Relaxed structures: Fm-3m LaMg3(110) on Pm-3m ThTe(110)

1 cell of LaMg3(110) on 2 of ThTe(110), with [1-10] along [1-10]; the film is strained by +3.1% and +3.1% in the plane and −1.9% along its normal. The learned potential PET-MAD placed the film on the substrate, for up to three pairs of terminations. DFT then relaxed up to 6 Å on each side of the interface, with the rest of the substrate held and the rest of the film rigid, and the same atoms of each slab alone.

The interface (5 La, 15 Mg, 10 Te and 10 Th atoms), relaxed in r2SCAN+rVV10:
40
Lattice="0 5.4475 0 -7.704 0 0 0 0 38.4" pbc="T T F"
Te -5.788 2.73 7.154
Te -1.936 2.73 7.154
Th -3.866 0.008 7.492
Th -0.014 0.008 7.492
Te -5.784 0.001 10.028
Te -1.932 0.001 10.028
Th -3.857 2.727 9.971
Th -0.005 2.727 9.971
Th -3.852 0 12.707
Th 0 0 12.707
Te -5.778 2.724 12.707
Te -1.926 2.724 12.707
Te -5.792 0.001 15.402
Te -1.906 0.001 15.402
Th -3.849 2.726 15.433
Th -7.701 2.728 15.47
Te -5.772 2.718 18.115
Te -1.924 2.718 18.11
Th -3.847 5.429 18.071
Th -7.7 0 18.25
La -3.839 2.602 20.816
Mg -5.714 5.338 21.022
Mg -1.967 5.338 21.024
Mg -7.691 2.625 21.067
Mg -5.752 2.63 23.538
Mg -1.924 2.63 23.539
La -7.69 5.353 23.524
Mg -3.839 5.346 23.578
Mg -7.689 2.62 26.177
La -3.839 2.619 26.178
Mg -5.708 5.343 26.179
Mg -1.966 5.345 26.178
Mg -5.815 2.62 28.689
Mg -1.863 2.621 28.692
La -7.695 5.345 28.794
Mg -3.837 5.338 28.767
Mg -7.694 2.618 31.117
La -3.841 2.616 31.215
Mg -5.785 5.342 31.417
Mg -1.896 5.341 31.414

The strained slab of Fm-3m LaMg3(110) alone (5 La and 15 Mg atoms), relaxed in r2SCAN+rVV10:
20
Lattice="0 5.4475 0 -7.704 0 0 0 0 24" pbc="T T F"
Mg -5.764 5.338 6.698
Mg -1.895 5.338 6.698
La -3.829 2.615 6.868
Mg -7.681 2.616 7.011
La -7.681 5.342 9.336
Mg -3.829 5.341 9.368
Mg -5.816 2.619 9.455
Mg -1.842 2.619 9.455
Mg -7.679 2.613 12.006
La -3.829 2.612 12.006
Mg -5.699 5.336 12.007
Mg -1.957 5.338 12.006
Mg -5.806 2.613 14.517
Mg -1.853 2.614 14.52
La -7.685 5.338 14.623
Mg -3.827 5.331 14.595
Mg -7.685 2.611 16.945
La -3.832 2.609 17.043
Mg -5.776 5.335 17.245
Mg -1.887 5.334 17.242
